Relaxed structures from a DFT study of these cases:
- a Si vacancy with added H near the interface of SiO2 on the polar faces of 4H-SiC
- a Si vacancy near the interface of SiO2 on the polar faces of 4H-SiC

They can include metastable forms and reference structures, such as a clean host or a free molecule. Learned potentials proposed many of the starting structures, and made any amorphous part.

A periodic cell (C91H9O63Si119, charge -2, net moment 1 μB), relaxed in HSE06:
282
Lattice="11.0972 0 0 -0.4268 11.089 0 -0.8096 0.6209 25.9901" pbc="T T T"
C 4.057 4.632 0.506
C 3.164 7.623 0.632
C 7.962 1.046 0.736
C 4.934 1.631 0.651
C 0.967 5.297 0.728
C 6.152 6.861 0.705
C 8.269 9.03 0.705
C 10.848 0.112 0.773
C 1.884 2.38 0.765
C 10.013 3.05 0.796
C 7.031 3.888 0.782
C 9.181 6.065 0.809
C 0.18 8.287 0.807
C 5.303 9.816 0.783
C 2.315 10.559 0.766
Si 3.625 2.895 1.243
Si 2.749 5.849 1.182
Si 5.734 5.126 1.303
Si 4.873 8.085 1.34
Si 7.031 10.325 1.283
Si 1.457 0.661 1.392
Si 6.596 2.174 1.361
Si 0.605 3.577 1.398
Si 8.735 4.318 1.401
Si -0.228 6.582 1.444
Si 7.851 7.319 1.357
Si 1.892 8.817 1.354
Si 9.979 9.497 1.386
Si 4.033 11.041 1.372
Si 9.63 1.364 1.509
C 2.749 5.84 3.122
C 6.594 2.148 3.237
C 3.62 2.896 3.159
C 5.726 5.108 3.193
C 7.875 7.317 3.23
C 4.876 8.07 3.213
C 1.903 8.803 3.232
C 7.033 10.311 3.19
C 4.034 11.034 3.24
C 1.467 0.667 3.261
C 9.601 1.387 3.334
C 0.618 3.606 3.265
C 8.735 4.354 3.264
C -0.223 6.568 3.288
C 9.998 9.519 3.256
Si 5.308 3.382 3.85
Si 2.341 4.122 3.828
Si 4.447 6.339 3.829
Si 6.59 8.569 3.841
Si 6.17 0.426 3.871
Si 3.184 1.177 3.864
Si 0.209 1.893 3.931
Si 8.296 2.63 3.901
Si 10.444 4.842 3.901
Si 7.436 5.592 3.86
Si 1.496 7.069 3.857
Si 9.582 7.803 3.893
Si 3.606 9.304 3.873
Si 0.617 10.025 3.887
Si 8.725 10.749 3.906
C 6.17 0.412 5.749
C 5.312 3.373 5.736
C 2.344 4.12 5.726
C 7.442 5.593 5.738
C 4.453 6.34 5.718
C 1.494 7.07 5.739
C 6.589 8.563 5.726
C 3.183 1.172 5.751
C 0.2 1.895 5.793
C 8.295 2.629 5.771
C 10.442 4.847 5.769
C 9.588 7.807 5.761
C 3.608 9.3 5.752
C 0.62 10.029 5.767
C 8.726 10.753 5.771
Si 1.483 0.667 6.411
Si 9.577 1.392 6.397
Si 6.584 2.13 6.391
Si 3.614 2.888 6.396
Si 0.641 3.626 6.388
Si 8.725 4.36 6.383
Si 5.726 5.104 6.36
Si 2.763 5.839 6.384
Si -0.215 6.578 6.377
Si 7.867 7.329 6.361
Si 4.885 8.064 6.384
Si 1.907 8.798 6.391
Si 10.011 9.531 6.406
Si 7.018 10.273 6.404
Si 4.035 11.023 6.4
C 8.729 4.359 8.249
C 5.724 5.104 8.221
C -0.21 6.583 8.241
C 7.871 7.338 8.214
C 1.481 0.67 8.287
C 9.576 1.391 8.256
C 6.581 2.119 8.261
C 3.616 2.884 8.282
C 0.646 3.628 8.253
C 2.758 5.837 8.262
C 4.888 8.064 8.262
C 1.904 8.798 8.26
C 10.014 9.537 8.278
C 7.024 10.275 8.266
C 4.029 11.018 8.267
Si 6.985 3.855 8.844
Si 9.16 6.123 8.832
Si 7.871 0.903 8.937
Si 1.914 2.401 8.929
Si 10.04 3.106 8.854
Si 4.036 4.611 8.92
Si 1.057 5.347 8.914
Si 6.171 6.83 8.872
Si 3.187 7.566 8.909
Si 0.202 8.305 8.905
Si 8.291 9.048 8.908
Si 2.341 10.519 8.919
Si -0.661 11.268 8.912
Si 4.882 1.636 8.959
Si 5.318 9.796 8.972
C 10.06 3.104 10.706
C 6.983 3.835 10.687
C 9.178 6.129 10.672
C 6.325 6.684 10.694
C 7.907 0.927 10.833
C 1.91 2.414 10.825
C 4.037 4.617 10.819
C 1.057 5.34 10.813
C 3.112 7.545 10.772
C 0.191 8.304 10.786
C 8.3 9.054 10.792
C 5.351 9.92 10.754
C 2.332 10.526 10.798
C -0.659 11.282 10.794
C 4.866 1.666 10.874
Si 8.73 4.363 11.088
H 4.091 7.873 11.154
Si 1.485 0.674 11.405
Si 6.608 2.145 11.443
Si 5.765 5.09 11.412
Si -0.246 6.566 11.393
Si 7.884 7.324 11.41
Si 1.902 8.803 11.422
Si 10.009 9.548 11.388
Si 6.975 10.261 11.436
Si 9.594 1.434 11.45
Si 3.606 2.91 11.498
Si 0.607 3.627 11.453
Si 2.768 5.852 11.457
Si 4.063 10.956 11.47
C 8.742 4.345 12.81
C 1.482 0.68 13.262
C 5.819 5.087 13.292
C -0.276 6.535 13.29
C 7.903 7.279 13.304
C 1.89 8.797 13.297
C 10.02 9.563 13.251
C 7.025 10.28 13.342
C 9.594 1.46 13.422
C 6.626 2.174 13.371
C 0.572 3.63 13.405
C 2.791 5.863 13.351
C 4.023 10.98 13.405
C 3.585 2.926 13.456
C 4.927 8.064 13.701
Si 10.199 4.798 13.832
Si 7.639 5.448 13.786
Si 9.603 7.819 13.838
Si 3.177 1.141 13.947
Si 8.358 2.882 13.857
Si 1.436 7.074 13.884
Si 0.626 10.04 13.871
Si 8.728 10.779 13.915
Si 6.17 0.419 13.952
Si 0.232 1.877 13.984
Si 5.356 3.408 13.951
Si 2.26 4.208 14.027
Si 4.567 6.349 13.956
Si 6.62 8.525 14.007
Si 3.592 9.193 14.071
C 8.729 4.405 15.121
H 1.275 7.12 15.334
O 9.616 7.966 15.473
O 0.643 10.224 15.519
O 6.066 0.472 15.582
O 2.953 1.039 15.586
O 5.519 3.534 15.6
O 4.703 6.014 15.591
O 7.082 8.582 15.638
O 8.795 10.544 15.556
O 0.431 1.665 15.656
O 2.005 4.471 15.658
O 3.171 9.033 15.714
Si 8.566 9.03 16.117
Si 1.534 0.539 16.196
H 8.718 4.443 16.207
Si 5.158 4.802 16.528
H 10.39 1.741 17.048
Si 6.205 0.788 17.131
Si 2.416 5.11 17.088
O 2.46 6.722 17.128
Si 3.03 8.25 17.115
O 7.443 1.804 17.339
O 3.862 4.473 17.452
O 6.252 5.181 17.662
O 8.84 8.976 17.696
O 4.886 1.52 17.75
O 4.506 8.221 17.78
O 1.24 11.463 17.805
O 10.026 1.575 17.93
O 6.037 10.458 17.882
O 2.026 9.025 18.141
O 1.497 4.572 18.322
Si 8.616 2.172 18.374
O 8.722 3.791 18.534
Si 5.565 9.09 18.603
O 8.943 6.499 18.72
Si 8.401 8.02 18.907
Si 1.465 10.306 18.937
O 6.79 8.105 18.98
Si 4.531 2.225 19.162
O 2.961 2.576 19.325
Si 5.851 5.027 19.253
O 5.43 3.495 19.522
Si 8.676 5.095 19.488
Si 1.866 3.707 19.645
H 4.824 5.965 19.697
O 0.054 10.066 19.684
O 8.197 1.467 19.775
O 4.875 9.537 19.991
O 7.2 5.244 20.13
O 0.502 3.024 20.195
O 2.509 10.644 20.161
O 4.958 1.143 20.276
O 9.027 8.615 20.266
O 9.759 4.878 20.667
Si 4.06 10.745 20.655
Si 10.074 9.704 20.822
O 2.418 4.657 20.874
Si 8.668 1.178 21.279
Si -0.536 3.619 21.294
O 9.235 10.987 21.343
O 9.525 2.479 21.746
O 1.052 6.702 21.766
O -0.256 9.013 22.075
O 7.337 0.953 22.198
Si 1.648 5.247 22.172
O 4.518 10.671 22.213
O 0.4 4.229 22.492
Si 0.189 7.637 22.764
Si 5.617 11.528 23.053
O 9.97 6.79 23.222
O 2.531 5.492 23.508
O 5.214 1.564 23.834
O 1.143 7.923 24.046
O 8.833 4.457 24.121
O 4.117 3.699 24.235
O 9.757 2.03 24.336
O 5.068 5.997 24.315
O 3.928 8.185 24.281
O 6.666 8.252 24.296
O 2.375 10.117 24.346
O 6.168 10.657 24.285
O -0.003 11.251 24.348
O 2.624 1.582 24.378
O 8.709 10.378 24.354
Si 9.59 5.873 24.489
Si 3.675 5.173 24.615
Si 4.078 2.203 24.761
Si 5.31 7.516 24.834
Si 2.434 8.564 24.779
Si 7.309 9.678 24.846
Si 1.496 11.323 24.92
Si 9.63 11.628 24.907
Si 8.796 3.12 25.068
O 7.444 2.145 25.348
O -0.1 5.67 25.305
O 8.546 6.755 25.365
H 0.991 3.01 25.662
H 6.253 4.496 25.678
H -0.649 8.863 25.703
H 4.465 10.45 25.681

A periodic cell (C91H9O63Si119, charge -1, net moment 2 μB), relaxed in HSE06:
282
Lattice="11.0972 0 0 -0.4268 11.089 0 -0.8096 0.6209 25.9901" pbc="T T T"
C 4.058 4.633 0.507
C 3.166 7.624 0.632
C 7.962 1.047 0.736
C 4.933 1.633 0.651
C 0.967 5.299 0.727
C 6.153 6.862 0.706
C 8.27 9.031 0.706
C 10.849 0.113 0.773
C 1.885 2.381 0.765
C 10.013 3.052 0.796
C 7.031 3.89 0.782
C 9.182 6.067 0.809
C 0.181 8.289 0.808
C 5.304 9.817 0.784
C 2.316 10.561 0.766
Si 3.626 2.897 1.239
Si 2.75 5.851 1.177
Si 5.734 5.128 1.299
Si 4.874 8.086 1.337
Si 7.032 10.327 1.279
Si 1.458 0.662 1.388
Si 6.596 2.175 1.357
Si 0.605 3.579 1.393
Si 8.736 4.319 1.398
Si -0.228 6.584 1.441
Si 7.852 7.321 1.354
Si 1.893 8.819 1.351
Si 9.979 9.499 1.383
Si 4.033 11.043 1.368
Si 9.631 1.365 1.506
C 2.75 5.842 3.123
C 6.594 2.151 3.237
C 3.62 2.897 3.159
C 5.727 5.11 3.194
C 7.875 7.319 3.232
C 4.877 8.072 3.215
C 1.905 8.805 3.233
C 7.034 10.313 3.191
C 4.034 11.036 3.242
C 1.467 0.668 3.261
C 9.601 1.388 3.335
C 0.618 3.608 3.265
C 8.735 4.356 3.264
C -0.222 6.57 3.289
C 9.998 9.521 3.258
Si 5.309 3.385 3.844
Si 2.341 4.123 3.822
Si 4.448 6.341 3.824
Si 6.59 8.571 3.837
Si 6.171 0.429 3.865
Si 3.184 1.179 3.859
Si 0.21 1.895 3.926
Si 8.297 2.633 3.895
Si 10.445 4.843 3.896
Si 7.437 5.594 3.856
Si 1.497 7.071 3.853
Si 9.582 7.804 3.889
Si 3.607 9.306 3.868
Si 0.617 10.027 3.882
Si 8.726 10.75 3.902
C 6.17 0.416 5.749
C 5.312 3.376 5.735
C 2.344 4.122 5.724
C 7.443 5.595 5.739
C 4.454 6.343 5.721
C 1.495 7.072 5.74
C 6.59 8.565 5.73
C 3.183 1.173 5.753
C 0.201 1.897 5.793
C 8.297 2.632 5.769
C 10.444 4.849 5.769
C 9.589 7.808 5.763
C 3.609 9.303 5.756
C 0.62 10.031 5.767
C 8.725 10.755 5.774
Si 1.482 0.668 6.405
Si 9.579 1.395 6.389
Si 6.585 2.136 6.38
Si 3.613 2.891 6.388
Si 0.641 3.628 6.383
Si 8.728 4.362 6.377
Si 5.729 5.106 6.354
Si 2.764 5.839 6.376
Si -0.213 6.579 6.374
Si 7.87 7.329 6.357
Si 4.886 8.065 6.376
Si 1.906 8.801 6.384
Si 10.011 9.532 6.401
Si 7.018 10.278 6.395
Si 4.036 11.028 6.39
C 8.732 4.361 8.248
C 5.725 5.104 8.222
C -0.206 6.584 8.243
C 7.871 7.338 8.217
C 1.481 0.671 8.288
C 9.578 1.393 8.254
C 6.582 2.126 8.256
C 3.614 2.886 8.28
C 0.646 3.629 8.254
C 2.762 5.834 8.258
C 4.89 8.065 8.275
C 1.905 8.805 8.258
C 10.012 9.537 8.279
C 7.019 10.283 8.273
C 4.034 11.026 8.272
Si 6.99 3.859 8.839
Si 9.166 6.122 8.829
Si 7.876 0.917 8.919
Si 4.883 1.652 8.943
Si 1.911 2.402 8.926
Si 10.042 3.108 8.851
Si 4.037 4.611 8.916
Si 1.059 5.347 8.914
Si 6.177 6.82 8.87
Si 3.179 7.563 8.895
Si 0.203 8.305 8.904
Si 8.294 9.047 8.905
Si 5.313 9.795 8.919
Si 2.336 10.522 8.916
Si -0.662 11.268 8.909
C 10.054 3.094 10.706
C 6.986 3.832 10.684
C 9.18 6.125 10.672
C 6.325 6.675 10.7
C 2.986 7.507 10.731
C 7.887 0.921 10.823
C 1.909 2.409 10.826
C 4.042 4.606 10.819
C 1.054 5.329 10.816
C 0.186 8.305 10.789
C 8.292 9.049 10.796
C 5.327 9.863 10.787
C 2.33 10.529 10.801
C -0.667 11.278 10.794
C 4.878 1.655 10.864
Si 8.732 4.359 11.089
H 5.099 8.866 11.186
Si 1.474 0.676 11.409
Si 6.609 2.154 11.449
Si 5.767 5.08 11.413
Si -0.243 6.562 11.397
Si 7.893 7.31 11.416
Si 1.896 8.813 11.438
Si 10.007 9.547 11.395
Si 9.588 1.429 11.452
Si 3.603 2.902 11.5
Si 0.603 3.618 11.457
Si 2.775 5.833 11.47
Si 7.02 10.282 11.454
Si 4.023 11.001 11.49
C 8.742 4.342 12.811
C 1.477 0.678 13.264
C 5.82 5.081 13.286
C -0.277 6.532 13.293
C 7.906 7.273 13.304
C 1.884 8.798 13.303
C 10.017 9.561 13.257
C 7.024 10.28 13.342
C 9.588 1.455 13.423
C 6.625 2.174 13.373
C 0.569 3.626 13.407
C 2.79 5.858 13.356
C 4.019 10.982 13.406
C 3.584 2.921 13.457
C 4.926 8.063 13.645
Si 10.198 4.794 13.836
Si 7.64 5.441 13.79
Si 9.603 7.815 13.846
Si 8.358 2.882 13.863
Si 4.567 6.337 13.942
Si 1.434 7.07 13.889
Si 0.621 10.041 13.882
Si 8.73 10.777 13.926
Si 6.169 0.424 13.962
Si 3.167 1.144 13.958
Si 0.228 1.874 13.99
Si 5.353 3.41 13.958
Si 2.255 4.203 14.036
Si 6.63 8.518 13.999
Si 3.582 9.191 14.066
C 8.727 4.402 15.125
H 1.274 7.122 15.338
O 9.601 7.961 15.477
O 0.646 10.222 15.525
O 6.062 0.464 15.584
O 2.947 1.035 15.59
O 5.516 3.554 15.599
O 4.73 6.047 15.577
O 7.064 8.576 15.626
O 8.78 10.535 15.561
O 0.427 1.662 15.655
O 1.997 4.473 15.658
O 3.202 9.013 15.701
Si 8.549 9.021 16.126
Si 1.528 0.54 16.21
H 8.713 4.439 16.21
Si 5.163 4.829 16.528
Si 6.208 0.776 17.14
H 10.389 1.752 17.066
Si 2.408 5.115 17.093
O 2.454 6.728 17.114
Si 3.039 8.249 17.118
O 7.445 1.794 17.333
O 3.863 4.495 17.436
O 6.254 5.204 17.66
O 8.816 8.967 17.7
O 4.884 1.502 17.75
O 4.511 8.213 17.781
O 1.233 11.47 17.814
O 10.02 1.566 17.939
O 6.045 10.441 17.876
O 2.036 9.042 18.123
O 1.496 4.575 18.324
Si 8.61 2.169 18.381
O 8.717 3.789 18.526
Si 5.565 9.083 18.615
O 8.942 6.494 18.718
Si 8.395 8.009 18.921
Si 1.464 10.307 18.943
O 6.784 8.095 18.997
Si 4.533 2.221 19.16
O 2.966 2.584 19.31
Si 5.856 5.029 19.254
O 5.443 3.49 19.493
Si 8.679 5.088 19.489
Si 1.868 3.707 19.648
H 4.821 5.956 19.702
O 0.052 10.05 19.677
O 8.184 1.466 19.778
O 4.866 9.542 19.99
O 7.203 5.239 20.132
O 0.507 3.018 20.195
O 2.505 10.646 20.165
O 4.953 1.146 20.282
O 9.028 8.608 20.271
O 9.765 4.869 20.661
Si 4.055 10.749 20.662
Si 10.074 9.699 20.824
O 2.421 4.657 20.874
Si 8.667 1.175 21.281
Si -0.531 3.613 21.295
O 9.235 10.985 21.335
O 9.527 2.474 21.745
O 1.053 6.702 21.765
O -0.252 9.015 22.077
O 7.339 0.948 22.202
Si 1.648 5.247 22.173
O 4.518 10.671 22.217
O 0.403 4.227 22.491
Si 0.191 7.638 22.763
Si 5.617 11.527 23.056
O 9.971 6.792 23.221
O 2.531 5.495 23.508
O 5.216 1.565 23.836
O 1.143 7.923 24.047
O 8.832 4.461 24.123
O 4.119 3.701 24.236
O 9.757 2.033 24.336
O 5.071 5.997 24.318
O 3.93 8.186 24.282
O 6.67 8.251 24.297
O 2.377 10.119 24.346
O 6.166 10.657 24.29
O -0.002 11.251 24.348
O 2.623 1.585 24.379
O 8.709 10.379 24.355
Si 9.591 5.876 24.488
Si 3.676 5.175 24.612
Si 4.078 2.204 24.759
Si 5.313 7.517 24.832
Si 2.436 8.565 24.776
Si 7.31 9.678 24.844
Si 1.497 11.325 24.917
Si 9.63 11.63 24.904
Si 8.796 3.122 25.066
O -0.099 5.669 25.306
O 7.445 2.145 25.35
O 8.55 6.76 25.367
H 0.992 3.011 25.661
H 6.253 4.498 25.679
H -0.647 8.865 25.705
H 4.465 10.45 25.682
